Relaxed crystal structures

Ca2Zn3Sn6 (Cmcm), relaxed in r2SCAN:
{"group": "Cmcm", "cell": {"a": 6.363, "b": 26.767, "c": 6.358}, "sites": [["Ca", "4c", 0, 0.0954, 0.25], ["Ca", "4c", 0, 0.4028, 0.25], ["Zn", "4c", 0, 0.8512, 0.25], ["Zn", "8e", 0.2822, 0, 0], ["Sn", "4c", 0, 0.5685, 0.25], ["Sn", "4c", 0, 0.9489, 0.25], ["Sn", "16h", 0.2294, 0.3037, 0.5207]]}

Mg2Zn3Sn6 (Cmcm), relaxed in r2SCAN:
{"group": "Cmcm", "cell": {"a": 6.23, "b": 27.384, "c": 6.218}, "sites": [["Mg", "4c", 0, 0.067, 0.25], ["Mg", "4c", 0, 0.3931, 0.25], ["Zn", "4c", 0, 0.8533, 0.25], ["Zn", "8e", 0.2966, 0, 0], ["Sn", "4c", 0, 0.5768, 0.25], ["Sn", "4c", 0, 0.9477, 0.25], ["Sn", "16h", 0.235, 0.3036, 0.5188]]}

Ca2Zn3Pb6 (Cmcm), relaxed in r2SCAN:
{"group": "Cmcm", "cell": {"a": 6.607, "b": 27.071, "c": 6.627}, "sites": [["Ca", "4c", 0, 0.0879, 0.25], ["Ca", "4c", 0, 0.4066, 0.25], ["Zn", "4c", 0, 0.8556, 0.25], ["Zn", "8e", 0.2971, 0, 0], ["Pb", "4c", 0, 0.5744, 0.25], ["Pb", "4c", 0, 0.9539, 0.25], ["Pb", "16h", 0.2353, 0.3071, 0.5157]]}

Sr2Zn3Sn6 (Cmcm), relaxed in r2SCAN:
{"group": "Cmcm", "cell": {"a": 6.459, "b": 27.394, "c": 6.46}, "sites": [["Sr", "4c", 0, 0.0969, 0.25], ["Sr", "4c", 0, 0.402, 0.25], ["Zn", "4c", 0, 0.8495, 0.25], ["Zn", "8e", 0.2729, 0, 0], ["Sn", "4c", 0, 0.5626, 0.25], ["Sn", "4c", 0, 0.9478, 0.25], ["Sn", "16h", 0.2283, 0.3022, 0.5217]]}

Sr2Zn3Sn6 (Cmcm), relaxed in HSEsol:
{"group": "Cmcm", "cell": {"a": 6.392, "b": 27.012, "c": 6.39}, "sites": [["Sr", "4c", 0, 0.0977, 0.25], ["Sr", "4c", 0, 0.4011, 0.25], ["Zn", "4c", 0, 0.849, 0.25], ["Zn", "8e", 0.274, 0, 0], ["Sn", "4c", 0, 0.5648, 0.25], ["Sn", "4c", 0, 0.9475, 0.25], ["Sn", "16h", 0.2276, 0.3021, 0.5227]]}

Ca2Cd3Sn6 (Cmcm), relaxed in r2SCAN:
{"group": "Cmcm", "cell": {"a": 6.598, "b": 27.946, "c": 6.524}, "sites": [["Ca", "4c", 0, 0.1013, 0.25], ["Ca", "4c", 0, 0.3982, 0.25], ["Cd", "4c", 0, 0.8458, 0.25], ["Cd", "8e", 0.2761, 0, 0], ["Sn", "4c", 0, 0.5743, 0.25], ["Sn", "4c", 0, 0.9441, 0.25], ["Sn", "16h", 0.219, 0.301, 0.5282]]}
